Relaxed surfaces of TmMn4Si2 (P42/mnm)

Miller indices refer to the conventional cell with roughly a = 7.3 Å, c = 3.9 Å. A slab's termination, or an adsorbate's site, needn't be the most stable one. Unless it was free, the lattice is the bulk crystal's, which may come from another functional.

A (100) slab (32 Mn, 16 Si and 8 Tm atoms, net moment 4.9 μB), relaxed in r2SCAN:
56
Lattice="3.8577 0 0 0 15.0398 0 0 0 30.3398" pbc="T T F"
Tm 0 11.328 7.946
Mn 1.929 6.813 8.304
Mn 1.929 13.889 8.305
Mn 0 0.595 8.799
Mn 0 8.272 8.939
Si 1.929 2.043 9.221
Si 1.929 9.646 9.184
Si 0 5.961 9.691
Si 0 13.42 9.891
Mn 1.929 4.401 10.08
Mn 1.929 11.91 10.25
Mn 0 2.569 10.689
Mn 0 10.145 10.764
Tm 1.929 7.557 11.435
Tm 1.929 15.006 11.461
Mn 0 4.954 11.988
Mn 0 12.412 12.127
Mn 1.929 3.096 12.508
Mn 1.929 10.625 12.615
Si 0 1.593 12.988
Si 0 9.139 13.019
Si 1.929 5.362 13.532
Si 1.929 12.876 13.611
Mn 0 6.859 13.989
Mn 0 14.369 14.015
Mn 1.929 1.158 14.481
Mn 1.929 8.692 14.527
Tm 0 3.767 15.126
Tm 0 11.273 15.213
Mn 1.929 6.347 15.813
Mn 1.929 13.882 15.859
Mn 0 0.671 16.325
Mn 0 8.181 16.351
Si 1.929 2.164 16.728
Si 1.929 9.678 16.807
Si 0 5.901 17.321
Si 0 13.447 17.352
Mn 1.929 4.415 17.725
Mn 1.929 11.944 17.832
Mn 0 2.628 18.213
Mn 0 10.086 18.352
Tm 1.929 0.034 18.878
Tm 1.929 7.483 18.905
Mn 0 4.895 19.576
Mn 0 12.471 19.651
Mn 1.929 3.13 20.089
Mn 1.929 10.639 20.259
Si 0 1.62 20.449
Si 0 9.078 20.648
Si 1.929 12.997 21.119
Si 1.929 5.394 21.155
Mn 0 6.767 21.4
Mn 0 14.445 21.541
Mn 1.929 1.151 22.034
Mn 1.929 8.227 22.036
Tm 0 3.712 22.394

A (100) slab (16 Mn, 8 Si and 4 Tm atoms, net moment 2 μB), relaxed in r2SCAN with the first 11 atoms held:
28
Lattice="3.8577 0 0 0 7.5199 0 0 0 29.6723" pbc="T T F"
Mn 0 4.923 12.077
Mn 1.929 3.092 12.573
Si 0 1.593 13.003
Si 1.929 5.353 13.577
Mn 0 6.852 14.007
Mn 1.929 1.163 14.502
Tm 0 3.76 15.17
Mn 1.929 6.357 15.837
Mn 0 0.667 16.333
Si 1.929 2.167 16.763
Si 0 5.927 17.337
Tm 0 3.839 7.932
Mn 1.929 6.446 8.308
Mn 0 0.658 8.785
Si 1.929 2.102 9.128
Si 0 5.957 9.864
Mn 1.929 4.409 10.212
Mn 0 2.597 10.717
Tm 1.929 0.027 11.416
Mn 1.929 4.422 17.79
Mn 0 2.569 18.298
Tm 1.929 0.01 18.875
Mn 0 4.902 19.612
Mn 1.929 3.111 20.178
Si 0 1.604 20.609
Si 1.929 5.408 21.102
Mn 0 6.824 21.425
Mn 1.929 0.827 22.041

A (110) slab (24 Mn, 12 Si and 6 Tm atoms, net moment 2.8 μB), relaxed in r2SCAN with the first 14 atoms held:
42
Lattice="3.8577 0 0 0 10.6347 0 0 0 29.8877" pbc="T T F"
Mn 1.929 3.009 12.967
Mn 1.929 7.626 12.967
Mn 0 1.364 13.911
Si 1.929 5.317 13.856
Mn 0 9.27 13.911
Mn 0 3.953 14.612
Mn 0 6.682 14.612
Si 1.929 0 14.667
Mn 1.929 2.308 15.556
Mn 1.929 8.326 15.556
Tm 0 0 16.92
Si 0 3.065 16.92
Tm 1.929 5.317 16.92
Si 0 7.57 16.92
Mn 1.929 2.319 7.577
Mn 1.929 8.316 7.577
Si 1.929 0 8.536
Mn 0 3.934 8.728
Mn 0 6.7 8.728
Mn 0 1.367 9.25
Mn 0 9.268 9.25
Si 1.929 5.317 9.362
Mn 1.929 2.993 10.225
Mn 1.929 7.642 10.225
Tm 1.929 0 11.608
Si 0 2.263 11.586
Si 0 8.372 11.586
Tm 0 5.317 11.65
Mn 1.929 2.327 18.297
Mn 1.929 8.307 18.297
Si 1.929 0 19.158
Mn 0 3.955 19.217
Mn 0 6.679 19.217
Si 1.929 5.317 19.943
Mn 0 1.376 19.975
Mn 0 9.259 19.975
Mn 1.929 3.009 20.947
Mn 1.929 7.625 20.947
Tm 0 5.317 22.004
Tm 1.929 0 22.111
Si 0 2.285 22.31
Si 0 8.35 22.31

A (210) slab (32 Mn, 16 Si and 8 Tm atoms, net moment 0.2 μB), relaxed in r2SCAN with the first 23 atoms held:
56
Lattice="3.8577 0 0 0 16.815 0 0 0 28.6751" pbc="T T F"
Mn 0 3.927 11.953
Si 0 11.315 11.982
Si 1.929 2.394 12.239
Mn 1.929 16.738 12.352
Tm 1.929 13.452 12.694
Mn 1.929 10.166 13.037
Si 1.929 7.695 13.15
Mn 0 6.162 13.436
Si 0 15.589 13.407
Mn 1.929 4.303 13.812
Mn 0 8.75 14.299
Tm 0 1.681 14.376
Mn 0 11.428 14.453
Mn 1.929 15.875 14.94
Si 0 4.589 15.345
Mn 0 14.016 15.316
Si 1.929 12.483 15.602
Mn 1.929 10.012 15.715
Tm 1.929 6.726 16.057
Mn 1.929 3.44 16.4
Si 1.929 0.969 16.513
Si 0 8.863 16.77
Mn 0 16.251 16.799
Mn 0 7.708 7.93
Tm 0 15.266 7.938
Mn 1.929 12.687 8.178
Si 0 1.289 8.566
Mn 0 10.653 8.651
Si 1.929 9.076 8.799
Mn 1.929 6.643 9.107
Tm 1.929 3.317 9.446
Mn 1.929 0.179 9.663
Si 1.929 14.523 9.905
Si 0 5.484 9.965
Mn 0 12.965 10.067
Mn 1.929 11.044 10.407
Mn 0 15.53 10.993
Mn 0 1.357 11.067
Tm 0 8.381 11.056
Mn 1.929 5.761 11.584
Mn 1.929 14.423 17.164
Mn 0 2.063 17.609
Tm 0 11.801 17.692
Mn 0 4.698 17.843
Mn 1.929 9.184 18.336
Mn 0 7.287 18.745
Si 0 14.682 18.783
Si 1.929 5.713 18.992
Mn 1.929 3.209 19.221
Tm 1.929 0 19.334
Mn 1.929 13.551 19.643
Si 1.929 11.134 19.955
Si 0 1.931 20.082
Mn 0 9.606 20.067
Mn 1.929 7.634 20.606
Mn 0 12.503 20.811

A (310) slab (40 Mn, 20 Si and 10 Tm atoms, net moment 0.5 μB), relaxed in r2SCAN with the first 22 atoms held:
70
Lattice="3.8577 0 0 0 23.78 0 0 0 26.827" pbc="T T F"
Mn 0 2.566 11.332
Si 1.929 1.008 11.398
Mn 0 14.143 11.959
Si 0 21.039 12.043
Si 0 9.875 12.406
Mn 0 16.771 12.49
Mn 0 4.568 13.117
Si 1.929 6.126 13.051
Mn 1.929 2.675 13.225
Mn 1.929 8.588 13.288
Tm 0 0 13.413
Tm 1.929 11.89 13.413
Mn 1.929 15.192 13.539
Mn 1.929 21.105 13.602
Mn 0 19.212 13.71
Si 1.929 17.653 13.776
Mn 0 7.009 14.337
Si 0 13.905 14.421
Si 0 2.741 14.784
Mn 0 9.637 14.868
Si 1.929 22.772 15.429
Mn 0 21.214 15.495
Si 0 0.514 7.735
Mn 0 6.844 7.885
Mn 0 18.787 8.331
Si 1.929 20.287 8.287
Mn 1.929 16.992 8.387
Mn 1.929 22.852 8.351
Tm 1.929 2.334 8.734
Mn 1.929 11.69 8.797
Tm 0 14.301 8.843
Mn 1.929 5.648 8.907
Si 1.929 8.088 8.929
Mn 0 9.651 8.978
Mn 0 21.225 9.529
Si 0 4.386 9.575
Si 0 17.005 10.034
Mn 0 0.039 10.157
Mn 0 11.719 10.707
Si 1.929 13.269 10.741
Mn 1.929 9.799 10.8
Mn 1.929 15.727 10.877
Tm 0 7.097 11.068
Tm 1.929 19.009 11.081
Mn 1.929 22.308 11.12
Mn 1.929 4.431 11.224
Mn 1.929 19.349 15.603
Mn 1.929 1.472 15.707
Tm 1.929 4.771 15.746
Tm 0 16.683 15.759
Mn 1.929 8.053 15.95
Mn 1.929 13.981 16.027
Si 1.929 10.511 16.086
Mn 0 12.061 16.12
Mn 0 23.741 16.67
Si 0 6.775 16.793
Mn 0 2.555 17.298
Si 0 19.394 17.252
Mn 0 14.129 17.849
Si 1.929 15.692 17.898
Mn 1.929 18.132 17.92
Tm 0 9.479 17.984
Mn 1.929 12.09 18.03
Tm 1.929 21.446 18.093
Mn 1.929 6.788 18.44
Mn 1.929 0.928 18.476
Si 1.929 3.493 18.54
Mn 0 4.993 18.496
Mn 0 16.936 18.942
Si 0 23.266 19.092

A (211) slab (40 Mn, 20 Si and 10 Tm atoms, net moment 0.5 μB), relaxed in r2SCAN:
70
Lattice="8.4517 0 0 -3.5216 10.182 0 0 0 27.1239" pbc="T T F"
Mn 4.78 1.03 7.642
Si 3.46 3.101 7.733
Mn 2.578 8.804 7.88
Si -0.753 2.545 8.125
Mn 1.258 4.011 8.163
Mn 0.887 6.684 8.351
Tm 1.559 0.853 8.632
Mn -1.197 4.945 8.565
Mn -1.662 7.554 8.59
Si 0.277 9.108 8.639
Tm 3.992 5.799 8.664
Si 4.672 8.654 9.144
Mn 5.504 2.969 9.159
Mn 6.892 0.618 9.331
Mn 3.004 3.16 10.203
Mn 4.353 0.775 10.302
Si 1.678 5.258 10.287
Si 5.952 4.852 10.712
Mn -0.5 6.305 10.77
Mn -0.888 8.947 10.889
Tm 2.281 8.126 10.99
Tm -0.184 2.994 11.074
Mn 5.455 7.264 11.067
Mn -3.402 9.924 11.268
Si 2.154 1.167 11.409
Mn 3.725 5.237 11.718
Si 6.352 0.74 11.756
Mn 5.072 2.859 11.895
Mn 1.251 5.463 12.72
Si -0.014 7.599 12.802
Mn 2.578 3.098 12.897
Si 4.21 7.169 13.198
Mn -2.224 8.612 13.291
Mn 0.859 1.079 13.516
Tm 4.05 0.232 13.562
Tm 6.515 5.323 13.562
Mn 3.719 9.567 13.608
Mn 6.802 2.033 13.833
Si 0.368 3.476 13.926
Mn 2 7.547 14.227
Si 4.591 3.046 14.322
Mn 3.327 5.182 14.404
Mn -0.494 7.786 15.229
Mn 0.853 5.408 15.406
Si -1.774 9.905 15.368
Si 2.424 9.478 15.715
Mn 7.98 0.721 15.856
Tm 4.762 7.651 16.05
Tm 2.296 2.52 16.134
Mn -0.877 3.381 16.057
Mn 5.466 1.698 16.235
Mn 5.078 4.34 16.354
Si -1.374 5.793 16.412
Si 2.9 5.388 16.837
Mn 0.225 9.87 16.822
Mn 1.574 7.485 16.921
Mn -2.314 10.027 17.793
Si -0.094 1.991 17.98
Mn -0.927 7.676 17.964
Si 4.301 1.537 18.485
Mn 6.24 3.092 18.534
Tm 0.586 4.846 18.46
Tm 3.018 9.792 18.492
Mn 5.775 5.7 18.559
Mn 3.691 3.961 18.773
Mn 3.32 6.634 18.961
Si 5.331 8.1 18.999
Mn 2 1.841 19.244
Si 1.118 7.544 19.391
Mn -0.203 9.615 19.482

A (221) slab (40 Mn, 20 Si and 10 Tm atoms, net moment 0.2 μB), relaxed in r2SCAN with the first 24 atoms held:
70
Lattice="10.6347 0 0 5.3174 9.3702 0 0 0 25.9115" pbc="T T F"
Tm 5.317 6.353 10.934
Si 8.382 6.353 10.934
Si 12.888 6.353 10.934
Mn 3.009 3.99 10.963
Mn 7.626 3.99 10.963
Mn 3.953 1.469 11.222
Mn 6.682 1.469 11.222
Si 5.317 3.486 11.694
Tm 10.635 7.941 12.028
Si 10.635 3.026 12.362
Mn 9.27 5.043 12.834
Mn 11.999 5.043 12.834
Si 3.065 0.159 13.123
Si 7.57 0.159 13.123
Tm 10.635 0.159 13.123
Mn 2.308 2.521 13.094
Mn 8.326 2.521 13.094
Mn 7.626 7.167 13.152
Mn 13.644 7.167 13.152
Mn 3.953 4.645 13.411
Mn 6.682 4.645 13.411
Si 5.317 6.663 13.883
Tm 5.317 1.747 14.217
Si 10.635 6.202 14.552
Tm 10.635 1.625 7.954
Si 5.317 6.055 7.953
Mn 6.652 8.083 8.43
Mn 14.618 8.083 8.43
Mn 2.966 0.824 8.67
Mn 7.669 0.824 8.67
Si 2.259 3.213 8.683
Si 8.376 3.213 8.683
Mn 7.634 5.577 8.663
Mn 13.636 5.577 8.663
Tm 5.317 3.284 8.869
Mn 9.276 7.67 8.97
Mn 11.993 7.67 8.97
Si 5.317 0.365 9.411
Tm 10.635 4.737 9.907
Si 5.317 9.23 10.231
Mn 1.362 1.904 10.632
Mn 9.273 1.904 10.632
Mn 7.645 8.737 10.905
Mn 13.624 8.737 10.905
Mn 9.281 8.238 15.039
Mn 11.989 8.238 15.039
Mn 2.303 0.938 15.336
Mn 8.331 0.938 15.336
Si 3.039 3.324 15.34
Si 7.595 3.324 15.34
Tm 10.635 3.338 15.253
Mn 8.329 5.686 15.281
Mn 12.941 5.686 15.281
Mn 6.696 7.761 15.645
Mn 14.574 7.761 15.645
Si 10.635 0.413 16.077
Tm 5.317 4.938 16.38
Si 10.635 9.338 16.888
Mn 3.984 2.044 17.261
Mn 6.651 2.044 17.261
Tm 10.635 6.407 17.399
Si 7.593 6.46 17.548
Si 13.676 6.46 17.548
Mn 8.268 8.82 17.528
Mn 13.001 8.82 17.528
Mn 8.3 4.14 17.627
Mn 12.97 4.14 17.627
Mn 1.363 1.692 17.712
Mn 9.272 1.692 17.712
Si 10.635 3.66 18.274
